Relaxed surfaces of MnRe7B16 (P-6m2)

Miller indices refer to the conventional cell with roughly a = 2.9 Å, c = 29.6 Å. A slab's termination, or an adsorbate's site, needn't be the most stable one. Unless it was free, the lattice is the bulk crystal's, which may come from another functional.

A (10-10) slab (96 B, 6 Mn and 42 Re atoms, net moment 1.6 μB), relaxed in r2SCAN with the first 48 atoms held:
144
Lattice="2.8899 0 0 0 29.58 0 0 0 27.8987" pbc="T T F"
B 1.445 1.374 12.276
Re 1.445 3.587 12.276
B 1.445 5.817 12.278
B 1.445 8.833 12.278
Re 1.445 11.059 12.279
B 1.445 13.282 12.279
B 1.445 16.298 12.279
Re 1.445 18.521 12.279
B 1.445 20.747 12.278
B 1.445 23.763 12.278
Re 1.445 25.993 12.276
B 1.445 28.206 12.276
Mn 0 0 13.111
B 0 2.073 13.113
B 0 5.101 13.115
Re 0 7.324 13.115
B 0 9.547 13.115
B 0 12.563 13.115
Re 0 14.79 13.115
B 0 17.017 13.115
B 0 20.033 13.115
Re 0 22.256 13.115
B 0 24.479 13.115
B 0 27.507 13.113
B 0 1.374 14.784
Re 0 3.587 14.783
B 0 5.817 14.786
B 0 8.833 14.786
Re 0 11.059 14.787
B 0 13.282 14.786
B 0 16.298 14.786
Re 0 18.521 14.787
B 0 20.747 14.786
B 0 23.763 14.786
Re 0 25.993 14.783
B 0 28.206 14.784
Mn 1.445 0 15.619
B 1.445 2.073 15.62
B 1.445 5.101 15.623
Re 1.445 7.324 15.623
B 1.445 9.547 15.623
B 1.445 12.563 15.623
Re 1.445 14.79 15.623
B 1.445 17.017 15.623
B 1.445 20.033 15.623
Re 1.445 22.256 15.623
B 1.445 24.479 15.623
B 1.445 27.507 15.62
Re 1.445 3.574 7.41
B 1.445 5.764 7.381
B 1.445 8.841 7.387
Re 1.445 11.053 7.386
B 1.445 13.261 7.385
B 1.445 16.319 7.385
Re 1.445 18.527 7.386
B 1.445 20.739 7.387
B 1.445 23.815 7.381
Re 1.445 26.006 7.41
B 1.445 1.318 7.553
B 1.445 28.262 7.553
B 0 2.051 8.03
B 0 5.086 8.029
B 0 9.539 8.002
B 0 12.567 8.001
B 0 17.013 8.001
B 0 20.041 8.002
B 0 24.494 8.029
B 0 27.529 8.03
Re 0 7.311 8.086
Re 0 14.79 8.087
Re 0 22.269 8.086
Mn 0 0 8.258
B 0 1.385 9.821
Re 0 3.593 9.777
B 0 5.804 9.758
B 0 8.841 9.751
Re 0 11.054 9.753
B 0 13.269 9.754
B 0 16.311 9.754
Re 0 18.526 9.753
B 0 20.739 9.751
B 0 23.776 9.758
Re 0 25.987 9.777
B 0 28.195 9.821
Mn 1.445 0 10.625
B 1.445 2.077 10.622
B 1.445 5.105 10.606
Re 1.445 7.323 10.573
B 1.445 9.545 10.598
B 1.445 12.565 10.598
Re 1.445 14.79 10.574
B 1.445 17.015 10.598
B 1.445 20.035 10.598
Re 1.445 22.257 10.573
B 1.445 24.475 10.606
B 1.445 27.503 10.622
B 1.445 1.369 17.274
Re 1.445 3.595 17.305
B 1.445 5.825 17.295
B 1.445 8.839 17.3
Re 1.445 11.061 17.325
B 1.445 13.282 17.302
B 1.445 16.298 17.302
Re 1.445 18.519 17.325
B 1.445 20.741 17.3
B 1.445 23.755 17.295
Re 1.445 25.985 17.305
B 1.445 28.211 17.274
Mn 0 0 18.057
B 0 2.069 18.092
B 0 5.126 18.132
Re 0 7.333 18.142
B 0 9.543 18.145
B 0 12.578 18.145
Re 0 14.79 18.146
B 0 17.002 18.145
B 0 20.037 18.145
Re 0 22.246 18.142
B 0 24.454 18.132
B 0 27.511 18.092
B 0 1.401 19.82
Re 0 3.626 19.768
Re 0 11.063 19.811
Re 0 18.517 19.811
Re 0 25.954 19.768
B 0 28.179 19.82
B 0 5.832 19.895
B 0 8.844 19.894
B 0 13.281 19.899
B 0 16.299 19.899
B 0 20.736 19.894
B 0 23.748 19.895
Mn 1.445 0 20.332
B 1.445 2.103 20.35
B 1.445 27.477 20.35
B 1.445 5.142 20.517
Re 1.445 7.335 20.518
B 1.445 9.537 20.515
B 1.445 12.583 20.514
Re 1.445 14.79 20.516
B 1.445 16.997 20.514
B 1.445 20.043 20.515
Re 1.445 22.245 20.518
B 1.445 24.437 20.517

A (10-12) slab (96 B, 6 Mn and 42 Re atoms, net moment 1 μB), relaxed in r2SCAN with the first 72 atoms held:
144
Lattice="2.8899 0 0 0 30.0022 0 0 0 30.3226" pbc="T T F"
Mn 1.445 1.537 11.549
Re 0 16.538 11.553
B 1.445 10.526 11.724
B 0 25.664 11.7
B 0 14.343 11.926
B 1.445 29.496 11.897
B 1.445 7.552 12.228
B 0 22.691 12.205
B 0 11.369 12.43
B 1.445 26.51 12.406
Re 1.445 5.353 12.598
Re 0 20.497 12.577
Re 0 9.177 12.801
Re 1.445 24.319 12.777
B 0 18.305 12.949
B 1.445 3.171 12.969
B 1.445 22.127 13.149
B 0 6.986 13.173
B 1.445 0.462 13.428
B 0 15.331 13.453
B 0 4 13.677
B 1.445 19.153 13.654
Re 0 13.139 13.825
Re 1.445 28.282 13.798
Mn 0 1.956 14.022
Re 1.445 16.958 14.026
B 0 10.945 14.197
B 1.445 26.084 14.173
B 1.445 14.762 14.398
B 0 29.915 14.37
B 0 7.971 14.7
B 1.445 23.11 14.678
B 1.445 11.788 14.902
B 0 26.929 14.878
Re 1.445 20.916 15.05
Re 0 5.772 15.071
Re 0 24.738 15.25
Re 1.445 9.596 15.274
B 0 3.59 15.442
B 1.445 18.724 15.421
B 1.445 7.405 15.645
B 0 22.547 15.622
B 0 0.881 15.901
B 1.445 15.75 15.926
B 1.445 4.419 16.149
B 0 19.572 16.126
Re 1.445 13.558 16.298
Re 0 28.701 16.27
Mn 1.445 2.375 16.494
Re 0 17.377 16.498
B 0 26.503 16.645
B 1.445 11.364 16.669
B 1.445 0.332 16.842
B 0 15.182 16.871
B 1.445 8.39 17.173
B 0 23.529 17.15
B 0 12.207 17.375
B 1.445 27.348 17.351
Re 1.445 6.191 17.543
Re 0 21.335 17.522
Re 0 10.016 17.746
Re 1.445 25.157 17.722
B 1.445 4.009 17.914
B 0 19.144 17.894
B 0 7.825 18.118
B 1.445 22.966 18.094
B 1.445 1.301 18.373
B 0 16.169 18.398
B 0 4.838 18.622
B 1.445 19.992 18.599
Re 1.445 29.12 18.743
Re 0 13.978 18.77
B 0 21.957 7.385
Re 0 19.683 7.765
Re 1.445 23.459 7.907
B 0 17.532 8.109
B 1.445 21.321 8.079
B 1.445 2.508 8.587
B 1.445 18.314 8.631
B 0 14.505 8.652
B 1.445 29.715 8.738
B 0 3.214 8.809
Re 0 12.323 9.013
Re 1.445 27.461 8.981
Re 1.445 16.132 9.078
Mn 0 1.162 9.214
B 1.445 25.27 9.21
B 0 29.085 9.322
B 0 10.149 9.383
B 1.445 13.92 9.374
B 1.445 22.287 9.711
B 0 7.145 9.891
B 1.445 10.933 9.871
B 0 26.073 9.89
Re 1.445 20.081 10.09
Re 0 4.954 10.203
Re 1.445 8.757 10.334
Re 0 23.908 10.307
B 1.445 17.895 10.47
B 0 2.782 10.571
B 1.445 6.548 10.613
B 0 21.715 10.664
B 0 0.039 10.99
B 1.445 14.9 10.979
B 1.445 3.608 11.235
B 0 18.734 11.181
Re 1.445 12.719 11.345
Re 0 27.853 11.313
Mn 0 2.791 18.944
Re 1.445 17.797 18.977
B 0 11.785 19.139
B 1.445 26.9 19.103
B 0 0.752 19.306
B 1.445 15.615 19.344
B 0 8.816 19.656
B 1.445 23.956 19.692
B 0 27.724 19.794
B 1.445 12.624 19.852
Re 0 6.628 19.985
Re 1.445 21.756 19.99
Re 0 25.536 20.118
Re 1.445 10.444 20.234
B 0 4.48 20.38
B 0 23.378 20.441
B 1.445 19.58 20.453
B 1.445 8.245 20.608
B 0 1.651 20.947
B 1.445 16.598 20.949
B 0 20.367 20.939
B 1.445 5.278 21.069
Re 1.445 14.387 21.244
Re 0 29.441 21.176
Mn 1.445 3.2 21.256
Re 0 18.194 21.309
B 1.445 1.039 21.539
B 0 27.24 21.567
B 1.445 12.205 21.685
B 0 16.011 21.671
B 1.445 27.94 21.885
B 0 12.984 22.217
B 1.445 9.198 22.263
Re 1.445 7.053 22.388
Re 0 10.842 22.558
B 0 8.55 22.931

A (11-20) slab (128 B, 8 Mn and 56 Re atoms, net moment 1.1 μB), relaxed in r2SCAN:
192
Lattice="5.0156 0 0 0 29.58 0 0 0 24.6345" pbc="T T F"
B 1.723 5.147 7.325
B 3.291 8.89 7.317
B 1.722 9.496 7.312
B 1.723 12.621 7.316
B 3.292 13.227 7.312
B 3.292 16.353 7.312
B 1.723 16.959 7.316
B 1.722 20.084 7.312
B 3.291 20.69 7.317
B 1.723 24.433 7.325
B 3.309 1.416 7.415
Re 3.242 3.582 7.43
B 3.279 5.779 7.352
Re 1.779 7.326 7.407
Re 3.233 11.059 7.404
Re 1.787 14.79 7.405
Re 3.233 18.521 7.404
Re 1.779 22.254 7.407
B 3.279 23.801 7.352
Re 3.242 25.998 7.43
B 3.309 28.164 7.415
B 1.772 2.078 7.506
B 1.772 27.502 7.506
Mn 1.823 0 7.624
Re 0.835 11.062 8.65
Re 4.18 14.79 8.649
Re 0.835 18.518 8.65
B 4.204 2.086 8.734
Re 0.822 3.609 8.705
B 4.198 5.114 8.687
B 0.811 5.829 8.676
Re 4.179 7.335 8.659
B 0.814 8.837 8.669
B 4.2 9.558 8.67
B 4.201 12.565 8.667
B 0.814 13.286 8.668
B 0.814 16.294 8.668
B 4.201 17.015 8.667
B 4.2 20.022 8.67
B 0.814 20.743 8.669
Re 4.179 22.245 8.659
B 0.811 23.751 8.676
B 4.198 24.466 8.687
Re 0.822 25.971 8.705
B 4.204 27.494 8.734
Mn 4.174 0 8.784
B 0.789 1.391 8.757
B 0.789 28.189 8.757
B 1.666 5.128 10.149
B 3.341 5.827 10.146
Re 1.664 7.339 10.15
B 3.344 8.853 10.138
B 1.668 9.55 10.137
Re 3.35 11.065 10.147
B 1.67 12.576 10.136
B 3.346 13.277 10.136
Re 1.665 14.79 10.148
B 3.346 16.303 10.136
B 1.67 17.004 10.136
Re 3.35 18.515 10.147
B 1.668 20.03 10.137
B 3.344 20.727 10.138
Re 1.664 22.241 10.15
B 3.341 23.753 10.146
B 1.666 24.452 10.149
Mn 1.677 0 10.209
B 3.337 1.384 10.185
B 1.679 2.081 10.184
Re 3.345 3.605 10.167
Re 3.345 25.975 10.167
B 1.679 27.499 10.184
B 3.337 28.196 10.185
Mn 4.173 0 11.599
B 0.827 1.391 11.604
B 4.18 2.091 11.605
Re 0.827 3.606 11.588
B 4.177 5.121 11.596
B 0.833 5.837 11.595
Re 4.182 7.34 11.579
B 0.836 8.843 11.593
B 4.179 9.561 11.592
Re 0.832 11.066 11.579
B 4.179 12.565 11.592
B 0.836 13.288 11.592
Re 4.183 14.79 11.58
B 0.836 16.292 11.592
B 4.179 17.015 11.592
Re 0.832 18.514 11.579
B 4.179 20.019 11.592
B 0.836 20.737 11.593
Re 4.182 22.239 11.579
B 0.833 23.743 11.595
B 4.177 24.459 11.596
Re 0.827 25.974 11.588
B 4.18 27.489 11.605
B 0.827 28.189 11.604
Mn 1.668 0 13.04
B 3.335 1.39 13.032
B 1.672 2.091 13.03
Re 3.335 3.606 13.046
B 1.669 5.121 13.038
B 3.341 5.838 13.039
B 3.344 8.843 13.041
B 1.671 9.561 13.042
B 1.671 12.565 13.042
B 3.344 13.288 13.042
B 3.344 16.292 13.042
B 1.671 17.015 13.042
B 1.671 20.019 13.042
B 3.344 20.737 13.041
B 3.341 23.742 13.039
B 1.669 24.459 13.038
Re 3.335 25.974 13.046
B 1.672 27.489 13.03
B 3.335 28.19 13.032
Re 1.675 7.34 13.054
Re 3.34 11.066 13.054
Re 1.675 14.79 13.054
Re 3.34 18.514 13.054
Re 1.675 22.239 13.054
Mn 4.185 0 14.417
B 0.828 1.384 14.451
B 4.187 2.081 14.453
Re 0.836 3.606 14.466
B 4.175 5.128 14.485
B 0.834 5.827 14.489
Re 4.173 7.339 14.485
B 0.837 8.852 14.496
B 4.176 9.55 14.497
Re 0.842 11.065 14.487
B 4.177 12.576 14.498
B 0.838 13.277 14.498
Re 4.173 14.79 14.487
B 0.838 16.303 14.498
B 4.177 17.004 14.498
Re 0.842 18.515 14.487
B 4.176 20.03 14.497
B 0.837 20.728 14.496
Re 4.173 22.241 14.485
B 0.834 23.753 14.489
B 4.175 24.452 14.485
Re 0.836 25.974 14.466
B 4.187 27.499 14.453
B 0.828 28.196 14.451
Mn 1.672 0 15.844
B 3.298 1.389 15.878
B 1.697 2.085 15.905
Re 3.335 3.61 15.933
B 1.689 5.115 15.949
B 1.689 24.465 15.949
Re 3.335 25.969 15.933
B 1.697 27.495 15.905
B 3.298 28.191 15.878
B 3.319 5.832 15.957
Re 1.671 7.335 15.975
B 3.322 8.837 15.966
B 1.693 9.558 15.965
Re 3.343 11.062 15.984
B 1.693 12.566 15.967
B 3.322 13.286 15.966
Re 1.672 14.79 15.984
B 3.322 16.294 15.966
B 1.693 17.014 15.967
Re 3.343 18.518 15.984
B 1.693 20.022 15.965
B 3.322 20.743 15.966
Re 1.671 22.245 15.975
B 3.319 23.748 15.957
Mn 4.34 0 17.005
B 4.284 2.073 17.127
B 4.284 27.507 17.127
B 0.801 1.42 17.226
Re 0.734 3.592 17.199
Re 4.286 7.328 17.227
Re 0.726 11.06 17.23
Re 4.292 14.79 17.229
Re 0.726 18.52 17.23
Re 4.286 22.252 17.227
Re 0.734 25.988 17.199
B 0.801 28.16 17.226
B 4.232 5.152 17.303
B 0.781 5.772 17.303
B 0.783 8.89 17.316
B 4.23 9.497 17.324
B 4.231 12.621 17.317
B 0.785 13.227 17.323
B 0.785 16.353 17.323
B 4.231 16.959 17.317
B 4.23 20.083 17.324
B 0.783 20.69 17.316
B 0.781 23.808 17.303
B 4.232 24.428 17.303

A (11-22) slab (128 B, 8 Mn and 56 Re atoms), relaxed in r2SCAN:
192
Lattice="5.0156 0 0 0 29.7208 0 0 0 26.0386" pbc="T T F"
Re 4.319 7.147 7.475
B 0.829 8.626 7.533
B 4.239 9.189 7.507
B 1.737 24.406 7.601
Re 0.714 10.838 7.774
B 4.238 12.382 7.836
B 3.047 23.441 7.76
Re 3.235 25.822 7.812
B 0.798 12.983 7.877
B 1.79 27.363 8.013
B 3.32 27.998 7.989
Re 4.306 14.543 8.127
B 3.326 1.158 8.247
B 0.787 16.123 8.172
B 4.227 16.714 8.237
Mn 1.844 29.42 8.34
B 1.785 1.77 8.449
Re 3.245 3.294 8.499
B 3.288 5.504 8.517
Re 0.71 18.256 8.474
B 4.212 19.863 8.482
B 1.69 4.839 8.589
B 0.777 20.452 8.618
Re 1.653 7.014 8.745
Re 4.249 21.971 8.763
B 0.879 23.504 8.754
B 3.339 8.465 8.851
B 1.711 9.218 8.896
B 4.218 24.185 8.9
Re 3.36 10.702 9.003
Re 0.812 25.715 9.061
B 1.697 12.198 9.174
B 3.326 12.925 9.234
B 4.21 27.232 9.254
B 0.797 27.919 9.324
Re 1.674 14.426 9.355
B 3.319 15.925 9.516
Mn 4.178 29.302 9.492
B 0.788 0.966 9.609
B 1.69 16.65 9.588
B 4.198 1.668 9.659
Re 3.346 18.146 9.705
Re 0.827 3.186 9.79
B 4.167 4.682 9.925
B 1.698 19.649 9.868
B 3.33 20.366 9.943
B 0.799 5.386 10.008
Re 1.686 21.855 10.104
Re 4.168 6.881 10.182
B 0.85 8.378 10.315
B 3.347 23.365 10.279
B 1.665 24.06 10.336
B 4.183 9.073 10.371
Re 0.851 10.584 10.509
Re 3.349 25.581 10.526
B 4.178 12.082 10.637
B 0.845 12.782 10.703
B 1.681 27.096 10.682
B 3.34 27.791 10.756
Re 4.173 14.287 10.852
Mn 1.681 29.161 10.921
B 3.339 0.818 11.03
B 0.841 15.799 10.985
B 4.175 16.496 11.049
B 1.677 1.508 11.099
Re 3.345 3.027 11.24
Re 0.844 18 11.197
B 4.178 19.515 11.327
B 1.667 4.545 11.385
B 0.837 20.214 11.393
B 3.342 5.245 11.461
Re 4.175 21.721 11.549
Re 1.672 6.741 11.612
B 0.826 23.224 11.695
B 3.346 8.236 11.758
B 1.672 8.951 11.822
B 4.174 23.932 11.792
Re 3.342 10.448 11.94
Re 0.823 25.434 11.927
B 1.672 11.939 12.093
B 4.18 26.945 12.103
B 3.346 12.66 12.157
B 0.828 27.638 12.167
Re 1.678 14.157 12.282
Mn 4.176 29.021 12.302
B 0.828 0.681 12.446
B 3.346 15.649 12.435
B 4.179 1.376 12.52
B 1.672 16.37 12.503
Re 3.339 17.865 12.623
Re 0.828 2.886 12.658
B 4.173 4.392 12.829
B 1.67 19.363 12.776
B 3.342 20.076 12.84
B 0.829 5.102 12.893
Re 1.669 21.576 12.974
Re 4.177 6.599 13.065
B 3.337 23.073 13.145
B 0.835 8.1 13.199
B 1.666 23.784 13.21
B 4.178 8.812 13.262
Re 0.831 10.31 13.416
Re 3.335 25.29 13.38
B 4.18 11.805 13.536
B 1.671 26.799 13.518
B 0.838 12.527 13.604
B 3.335 27.495 13.593
Mn 1.669 28.875 13.737
Re 4.186 14.019 13.757
B 3.336 0.538 13.871
B 1.672 1.23 13.936
B 0.839 15.516 13.882
B 4.18 16.237 13.946
Re 3.331 2.741 14.112
Re 0.834 17.728 14.099
B 1.666 4.243 14.247
B 4.18 19.224 14.216
B 3.334 4.952 14.344
B 0.838 19.939 14.281
Re 4.18 21.435 14.427
Re 1.667 6.454 14.489
B 3.345 7.962 14.645
B 0.834 22.93 14.577
B 1.67 8.661 14.711
B 4.175 23.63 14.654
Re 3.351 10.175 14.841
Re 0.837 25.148 14.798
B 4.184 26.667 14.939
B 1.667 11.679 14.989
B 0.831 27.357 15.008
B 3.349 12.377 15.054
Mn 4.189 28.736 15.117
Re 1.665 13.888 15.186
B 0.833 0.384 15.283
B 3.352 15.394 15.336
B 4.189 1.079 15.357
B 1.671 16.094 15.401
Re 0.841 2.594 15.512
Re 3.359 17.591 15.529
B 4.173 4.115 15.703
B 1.675 19.102 15.668
B 3.358 19.798 15.724
B 0.839 4.81 15.759
Re 4.194 6.321 15.934
Re 1.66 21.294 15.857
B 3.307 22.789 16.031
B 0.822 7.809 16.096
B 1.659 23.493 16.114
B 4.206 8.527 16.171
Re 3.335 24.99 16.249
Re 0.838 10.03 16.333
B 1.69 26.507 16.379
B 3.296 27.209 16.43
B 4.198 11.526 16.451
B 0.811 12.251 16.523
Mn 1.67 28.594 16.547
B 3.305 0.256 16.714
Re 4.182 13.75 16.683
B 1.702 0.943 16.784
B 0.818 15.251 16.804
B 4.205 15.977 16.865
Re 3.32 2.46 16.978
Re 0.852 17.474 17.036
B 1.71 3.99 17.139
B 4.219 18.957 17.143
B 0.831 19.71 17.187
B 3.387 4.672 17.285
Re 1.741 6.205 17.276
Re 4.16 21.161 17.293
B 3.285 7.724 17.421
B 4.197 23.336 17.45
B 0.78 22.672 17.522
Re 0.737 24.881 17.54
B 1.704 8.312 17.556
Re 3.217 9.92 17.564
B 4.292 26.406 17.59
Mn 4.352 28.476 17.699
B 1.72 11.461 17.802
B 0.818 27.017 17.792
B 3.295 12.052 17.866
Re 1.798 13.632 17.911
B 0.812 0.177 18.05
B 4.298 0.813 18.025
Re 0.728 2.353 18.227
B 3.306 15.193 18.161
B 1.73 15.793 18.202
B 0.538 4.736 18.278
Re 3.221 17.338 18.265
B 4.244 3.769 18.438
B 1.731 18.987 18.531
B 3.337 19.55 18.506
Re 1.811 21.029 18.563
